Relaxed point defects in PdSi (Pnma)

Each is one defect in a periodic cell, named by the atoms that it adds and removes. Nearby atoms may have rearranged, and its site needn't be the most stable one. Unless it was free, the lattice is the bulk crystal's, which may come from another functional.

Tc in place of one Pd atom (Pd31Si32Tc), relaxed in r2SCAN:
64
Lattice="-5.582 6.9017 -6.1317 5.582 6.9017 -6.1317 0 13.8034 -24.5268" pbc="T T T"
Pd 2.767 23.257 -32.551
Pd -2.799 23.277 -32.544
Pd -0.011 23.288 -31.831
Si -1.791 21.568 -31.096
Si 3.831 21.568 -31.07
Pd 0.026 21.568 -29.492
Si -0.982 19.85 -28.023
Si 0.992 18.142 -27.163
Si -4.59 18.113 -27.14
Pd 2.8 19.836 -26.419
Pd -2.822 19.87 -26.404
Pd -0.021 16.437 -25.749
Pd -0.01 19.826 -25.693
Si -1.828 18.114 -24.981
Si 3.762 18.095 -24.967
Si 1.757 16.321 -24.062
Si -3.777 16.398 -24.083
Pd 0.008 18.074 -23.351
Tc 0.034 14.666 -23.345
Pd -2.793 14.666 -22.638
Pd 2.853 14.666 -22.607
Si -0.953 12.991 -21.911
Si -0.953 16.342 -21.911
Si 0.926 14.666 -21.071
Si -4.59 14.666 -21.004
Pd -2.782 16.398 -20.287
Pd 2.76 16.364 -20.272
Pd -0.014 12.936 -19.559
Pd -0.014 16.396 -19.559
Si -1.801 14.666 -18.846
Si 3.793 14.666 -18.832
Si -3.777 12.924 -17.947
Si 1.8 12.939 -17.94
Pd 0.013 11.205 -17.227
Pd 0.016 14.666 -17.226
Pd -2.777 11.194 -16.506
Pd 2.805 11.225 -16.499
Si -0.982 9.483 -15.759
Si -0.991 12.936 -15.783
Si 4.606 12.921 -15.783
Si -4.59 11.219 -14.877
Si 0.992 11.191 -14.9
Si 0.973 14.666 -14.877
Pd -2.815 12.977 -14.156
Pd 2.783 12.957 -14.149
Pd -0.021 12.895 -13.486
Pd -0.01 9.506 -13.429
Si -1.828 11.218 -12.718
Si 3.762 11.237 -12.704
Si -3.782 9.491 -11.808
Si 1.805 9.507 -11.815
Pd 0.024 7.764 -11.094
Pd 0.008 11.258 -11.087
Pd -2.775 7.764 -10.371
Pd 2.806 7.764 -10.38
Si -0.976 9.509 -9.652
Si 4.591 9.495 -9.652
Si 0.969 7.764 -8.769
Pd -0.011 6.044 -7.304
Si 1.805 6.032 -5.688
Si -3.825 6.11 -5.667
Pd 0.013 4.324 -4.964
Pd -2.777 4.335 -4.242
Pd 2.805 4.304 -4.235
